Relaxed structures from a DFT study of these cases:
- Mo (Im-3m)
- pseudomorphic Mo on Mg(0001)

They can include metastable forms and reference structures, such as a clean host or a free molecule. Learned potentials proposed many of the starting structures, and made any amorphous part.

Whole layers (Mg8Mo, net moment 2.8 μB), relaxed in r2SCAN+rVV10 with the first 2 atoms held:
9
Lattice="3.1768 0 0 1.5884 2.7512 0 0 0 40" pbc="T T F"
Mg 0 0 2
Mg 3.177 1.834 4.57
Mg 0 0 7.13
Mg 3.177 1.834 9.686
Mg 0 0 12.242
Mg 3.177 1.834 14.794
Mg 0 0 17.357
Mg 3.177 1.834 19.971
Mo 0 0 22.17

Whole layers (Mg8Mo, net moment 2.9 μB), relaxed in r2SCAN+rVV10 with the first 2 atoms held:
9
Lattice="3.1768 0 0 1.5884 2.7512 0 0 0 40" pbc="T T F"
Mg 0 0 2
Mg 3.177 1.834 4.57
Mg 0 0 7.13
Mg 3.177 1.835 9.687
Mg 3.177 0.001 12.245
Mg 3.177 1.836 14.803
Mg 3.177 0.002 17.372
Mg 3.177 1.837 20.008
Mo 1.588 0.92 22.221

Whole layers (Mg8Mo), relaxed in PBEsol with the first 2 atoms held:
9
Lattice="3.1762 0 0 1.5881 2.7507 0 0 0 39.9924" pbc="T T F"
Mg 0 0 2
Mg 3.176 1.834 4.569
Mg 0 0 7.137
Mg 3.176 1.834 9.7
Mg 0 0 12.268
Mg 3.176 1.834 14.826
Mg 0 0 17.402
Mg 3.176 1.834 20.048
Mo 0 0 22.22

Whole layers (Mg8Mo), relaxed in rev-vdW-DF2 with the first 2 atoms held:
9
Lattice="3.1893 0 0 1.5946 2.762 0 0 0 40.1572" pbc="T T F"
Mg 0 0 2.008
Mg 3.189 1.841 4.588
Mg 0 0 7.169
Mg 3.189 1.841 9.745
Mg 0 0 12.324
Mg 3.189 1.841 14.893
Mg 0 0 17.481
Mg 3.189 1.841 20.132
Mo 0 0 22.315

Whole layers (Mg8Mo), relaxed in RPBE with the first 2 atoms held:
9
Lattice="3.2301 0 0 1.6151 2.7973 0 0 0 40.6712" pbc="T T F"
Mg 0 0 2.034
Mg 3.23 1.865 4.647
Mg 0 0 7.26
Mg 3.23 1.865 9.867
Mg 0 0 12.477
Mg 3.23 1.865 15.078
Mg 0 0 17.698
Mg 3.23 1.865 20.389
Mo 0 0 22.598

Whole layers (Mg8Mo2), relaxed in r2SCAN+rVV10 with the first 2 atoms held:
10
Lattice="3.1768 0 0 1.5884 2.7512 0 0 0 40" pbc="T T F"
Mg 0 0 2
Mg 3.177 1.834 4.57
Mg 0 0 7.13
Mg 3.177 1.835 9.686
Mg 3.177 0.002 12.246
Mg 3.177 1.837 14.799
Mg 3.177 0.004 17.357
Mg 3.177 1.84 19.933
Mo 3.177 0.006 22.361
Mo 1.588 0.924 23.978

Whole layers (Mg8Mo2), relaxed in r2SCAN+rVV10 with the first 2 atoms held:
10
Lattice="3.1768 0 0 1.5884 2.7512 0 0 0 40" pbc="T T F"
Mg 0 0 2
Mg 3.177 1.834 4.57
Mg 0 0 7.129
Mg 3.177 1.834 9.684
Mg 0 0 12.243
Mg 3.177 1.834 14.796
Mg 0 0 17.353
Mg 3.177 1.834 19.927
Mo 0 0 22.365
Mo 3.177 1.834 23.974

Whole layers (Mg8Mo2), relaxed in PBEsol with the first 2 atoms held:
10
Lattice="3.1762 0 0 1.5881 2.7507 0 0 0 39.9924" pbc="T T F"
Mg 0 0 2
Mg 3.176 1.834 4.569
Mg 0 0 7.134
Mg 3.176 1.834 9.692
Mg 0 0 12.257
Mg 3.176 1.834 14.813
Mg 0 0 17.376
Mg 3.176 1.834 19.957
Mo 0 0 22.371
Mo 3.176 1.834 23.97

Whole layers (Mg8Mo2), relaxed in rev-vdW-DF2 with the first 2 atoms held:
10
Lattice="3.1893 0 0 1.5946 2.762 0 0 0 40.1572" pbc="T T F"
Mg 0 0 2.008
Mg 3.189 1.841 4.588
Mg 0 0 7.166
Mg 3.189 1.841 9.736
Mg 0 0 12.312
Mg 3.189 1.841 14.879
Mg 0 0 17.452
Mg 3.189 1.841 20.04
Mo 0 0 22.465
Mo 3.189 1.841 24.076

Whole layers (Mg8Mo2), relaxed in RPBE with the first 2 atoms held:
10
Lattice="3.2301 0 0 1.6151 2.7973 0 0 0 40.6712" pbc="T T F"
Mg 0 0 2.034
Mg 3.23 1.865 4.647
Mg 0.001 0 7.257
Mg 3.231 1.866 9.86
Mg 0.002 0.001 12.469
Mg 3.233 1.867 15.068
Mg 0.003 0.002 17.674
Mg 3.234 1.867 20.295
Mo 0.004 0.002 22.771
Mo 3.234 1.867 24.381

Whole layers (Mg8Mo3), relaxed in r2SCAN+rVV10 with the first 2 atoms held:
11
Lattice="3.1768 0 0 1.5884 2.7512 0 0 0 40" pbc="T T F"
Mg 0 0 2
Mg 3.177 1.834 4.57
Mg 3.177 0.001 7.13
Mg 3.177 1.836 9.685
Mg 3.177 0.003 12.242
Mg 3.177 1.838 14.793
Mg 3.177 0.005 17.349
Mg 3.177 1.84 19.925
Mo 3.177 0.006 22.204
Mo 3.177 1.84 24.055
Mo 3.177 0.006 25.778

Whole layers (Mg8Mo3), relaxed in r2SCAN+rVV10 with the first 2 atoms held:
11
Lattice="3.1768 0 0 1.5884 2.7512 0 0 0 40" pbc="T T F"
Mg 0 0 2
Mg 3.177 1.834 4.57
Mg 1.588 2.75 7.129
Mg 3.177 1.832 9.681
Mg 1.588 2.748 12.237
Mg 3.177 1.83 14.786
Mg 1.588 2.746 17.344
Mg 3.177 1.828 19.94
Mo 1.588 2.745 22.203
Mo 3.177 1.828 24.102
Mo 1.588 0.911 25.867

Whole layers (Mg8Mo3), relaxed in PBEsol with the first 2 atoms held:
11
Lattice="3.1762 0 0 1.5881 2.7507 0 0 0 39.9924" pbc="T T F"
Mg 0 0 2
Mg 3.176 1.834 4.569
Mg 0 0 7.132
Mg 3.176 1.834 9.686
Mg 0 0.001 12.246
Mg 3.176 1.834 14.795
Mg 3.176 0.001 17.356
Mg 3.176 1.834 19.959
Mo 0 0.001 22.205
Mo 3.176 1.834 24.087
Mo 1.588 0.917 25.837

Whole layers (Mg8Mo3), relaxed in rev-vdW-DF2 with the first 2 atoms held:
11
Lattice="3.1893 0 0 1.5946 2.762 0 0 0 40.1572" pbc="T T F"
Mg 0 0 2.008
Mg 3.189 1.841 4.588
Mg 0 0 7.161
Mg 3.189 1.841 9.724
Mg 0 0 12.293
Mg 3.189 1.841 14.85
Mg 0 0 17.419
Mg 3.189 1.841 20.025
Mo 0 0 22.278
Mo 3.189 1.841 24.18
Mo 1.595 0.921 25.945

Whole layers (Mg8Mo3), relaxed in RPBE with the first 2 atoms held:
11
Lattice="3.2301 0 0 1.6151 2.7973 0 0 0 40.6712" pbc="T T F"
Mg 0 0 2.034
Mg 3.23 1.865 4.647
Mg 3.23 0.003 7.253
Mg 3.23 1.871 9.851
Mg 3.23 0.009 12.453
Mg 3.23 1.877 15.044
Mg 3.23 0.014 17.647
Mg 3.23 1.881 20.293
Mo 3.23 0.017 22.58
Mo 3.23 1.883 24.5
Mo 1.615 0.95 26.27

Whole layers (Mg8Mo, net moment 0.5 μB), relaxed in r2SCAN+rVV10 with the first 2 atoms held:
9
Lattice="3.1768 0 0 1.5884 2.7512 0 0 0 40" pbc="T T F"
Mg 0 0 2
Mg 3.177 1.834 4.57
Mg 0 0 7.129
Mg 3.177 1.834 9.686
Mg 0 0 12.239
Mg 3.177 1.834 14.796
Mg 0 0 17.398
Mo 3.177 1.834 19.644
Mg 0 0 21.841

Whole layers (Mg8Mo, net moment 0.5 μB), relaxed in r2SCAN+rVV10 with the first 2 atoms held:
9
Lattice="3.1768 0 0 1.5884 2.7512 0 0 0 40" pbc="T T F"
Mg 0 0 2
Mg 3.177 1.834 4.57
Mg 1.588 2.75 7.129
Mg 3.177 1.833 9.687
Mg 1.588 2.749 12.239
Mg 3.177 1.832 14.797
Mg 1.588 2.749 17.401
Mo 3.177 1.832 19.641
Mg 1.588 0.915 21.832

Whole layers (Mg8Mo), relaxed in PBEsol with the first 2 atoms held:
9
Lattice="3.1762 0 0 1.5881 2.7507 0 0 0 39.9924" pbc="T T F"
Mg 0 0 2
Mg 3.176 1.834 4.569
Mg 0 0 7.132
Mg 3.176 1.833 9.693
Mg 1.588 2.75 12.249
Mg 3.176 1.833 14.809
Mg 1.588 2.75 17.413
Mo 3.176 1.833 19.621
Mg 1.588 0.916 21.811

Whole layers (Mg8Mo), relaxed in rev-vdW-DF2 with the first 2 atoms held:
9
Lattice="3.1893 0 0 1.5946 2.762 0 0 0 40.1572" pbc="T T F"
Mg 0 0 2.008
Mg 3.189 1.841 4.588
Mg 0 0 7.164
Mg 3.189 1.841 9.734
Mg 0 0 12.301
Mg 3.189 1.841 14.869
Mg 0 0 17.476
Mo 3.189 1.841 19.695
Mg 1.595 0.921 21.902

Whole layers (Mg8Mo, net moment 0.2 μB), relaxed in RPBE with the first 2 atoms held:
9
Lattice="3.2301 0 0 1.6151 2.7973 0 0 0 40.6712" pbc="T T F"
Mg 0 0 2.034
Mg 3.23 1.865 4.647
Mg 1.615 2.797 7.255
Mg 3.23 1.864 9.859
Mg 1.615 2.796 12.458
Mg 3.23 1.864 15.06
Mg 1.615 2.796 17.709
Mo 3.23 1.863 19.959
Mg 1.615 0.931 22.186
